Relaxed structures: Pm-3m NiAl(110) on P42/mnm GeO2(110)

3 cells of NiAl(110) on 2 of GeO2(110), with [001] along [001]; the film is strained by +2.6% and +0.6% in the plane and −0.4% along its normal. The learned potential PET-MAD placed the film on the substrate, for up to three pairs of terminations. DFT then relaxed up to 6 Å on each side of the interface, with the rest of the substrate held and the rest of the film rigid, and the same atoms of each slab alone.

The interface (18 Al, 24 Ge, 18 Ni and 48 O atoms), relaxed in r2SCAN+rVV10:
108
Lattice="2.8753 0 0 0 12.4438 0 0 0 43.2" pbc="T T F"
O 2.872 0.003 6.804
O 2.872 6.225 6.804
O 1.437 1.957 7.902
O 1.436 4.259 7.893
Ge 1.435 6.22 7.879
O 1.437 8.179 7.902
O 1.436 10.481 7.893
Ge 1.435 12.442 7.879
Ge 2.874 3.109 8.189
Ge 2.874 9.331 8.189
O 0 6.217 9.244
O 0 12.438 9.244
O 2.875 3.111 9.986
O 2.875 9.333 9.986
Ge 2.875 -0.001 11.117
Ge 2.875 6.221 11.117
O 1.437 1.223 11.17
Ge 1.437 3.11 11.225
O 1.438 4.997 11.174
O 1.437 7.445 11.17
Ge 1.437 9.332 11.225
O 1.438 11.219 11.174
O 0 3.111 12.382
O 0 9.333 12.382
O 0 0 13.072
O 0 6.222 13.072
Ge 1.438 0 14.283
O 1.438 1.901 14.283
Ge 0 3.111 14.283
O 1.438 4.321 14.283
Ge 1.438 6.222 14.283
O 1.438 8.123 14.283
Ge 0 9.333 14.283
O 1.438 10.543 14.283
O 0 0 15.493
O 0 6.222 15.493
O 0 3.111 16.183
O 0 9.333 16.183
Ge 0 0 17.394
O 1.438 1.21 17.394
Ge 1.438 3.111 17.394
O 1.438 5.012 17.394
Ge 0 6.222 17.394
O 1.438 7.432 17.394
Ge 1.438 9.333 17.394
O 1.438 11.234 17.394
O 0 3.111 18.604
O 0 9.333 18.604
O 0 0 19.294
O 0 6.222 19.294
Ge 1.438 0 20.49
O 1.437 1.888 20.487
Ge 0 3.109 20.48
O 1.438 4.304 20.509
Ge 1.439 6.222 20.547
O 1.437 8.141 20.507
Ge 2.875 9.335 20.48
O 1.437 10.556 20.488
O 0.001 0 21.72
O 0.003 6.222 21.743
O 2.874 3.043 22.376
O 2.873 9.401 22.376
Ge 1.437 3.125 23.549
Ge 1.436 9.318 23.548
Ge 2.872 -0.001 23.593
O 1.435 1.207 23.638
O 1.438 4.95 23.57
O 1.438 7.492 23.57
O 1.435 11.235 23.639
Ge 0 6.221 23.782
O 0.001 3.03 24.834
O 2.875 9.416 24.833
Al 0.02 2.015 26.374
Al 0.025 6.222 26.382
Al 0.02 10.429 26.374
Ni 1.461 0 26.472
Ni 1.468 4.189 26.705
Ni 1.468 8.256 26.704
Al 0.024 0 28.424
Ni 1.461 2.074 28.37
Ni 1.464 6.222 28.421
Ni 1.461 10.37 28.37
Al 0.028 4.155 28.527
Al 0.028 8.29 28.527
Ni 1.464 0 30.415
Al 0.026 2.066 30.43
Al 0.026 10.378 30.43
Ni 1.465 4.144 30.488
Al 0.027 6.222 30.453
Ni 1.465 8.3 30.488
Al 0.027 0 32.453
Ni 1.466 2.074 32.464
Al 0.027 4.148 32.453
Ni 1.466 6.222 32.464
Al 0.027 8.296 32.453
Ni 1.466 10.37 32.464
Ni 1.464 0 34.42
Ni 1.464 4.148 34.42
Ni 1.464 8.296 34.42
Al 0.027 2.074 34.475
Al 0.027 6.222 34.475
Al 0.027 10.37 34.475
Ni 1.465 2.077 36.386
Ni 1.465 6.225 36.386
Ni 1.465 10.373 36.386
Al 0.027 0.004 36.503
Al 0.027 4.152 36.503
Al 0.027 8.3 36.503

The strained slab of Pm-3m NiAl(110) alone (18 Al and 18 Ni atoms), relaxed in r2SCAN+rVV10:
36
Lattice="2.8753 0 0 0 12.4438 0 0 0 24" pbc="T T F"
Al 0.509 2.073 6.945
Al 0.509 6.221 6.945
Al 0.509 10.369 6.945
Ni 1.947 4.146 7.097
Ni 1.947 8.295 7.097
Ni 1.947 12.442 7.097
Al 0.509 -0.001 8.995
Ni 1.947 2.072 9.017
Al 0.509 4.147 8.995
Ni 1.947 6.22 9.017
Al 0.509 8.295 8.995
Ni 1.947 10.368 9.017
Ni 1.947 0 10.988
Al 0.51 2.074 11.005
Ni 1.947 4.148 10.988
Al 0.51 6.222 11.005
Ni 1.947 8.297 10.988
Al 0.51 10.37 11.005
Al 0.509 0.001 12.998
Ni 1.948 2.075 13.009
Al 0.509 4.149 12.998
Ni 1.948 6.223 13.009
Al 0.509 8.297 12.998
Ni 1.948 10.37 13.009
Ni 1.946 0.001 14.965
Al 0.509 2.075 15.02
Ni 1.946 4.149 14.965
Al 0.509 6.223 15.02
Ni 1.946 8.297 14.965
Al 0.509 10.371 15.02
Ni 1.947 2.077 16.931
Ni 1.947 6.225 16.931
Ni 1.947 10.373 16.931
Al 0.509 0.004 17.048
Al 0.509 4.152 17.048
Al 0.509 8.3 17.048
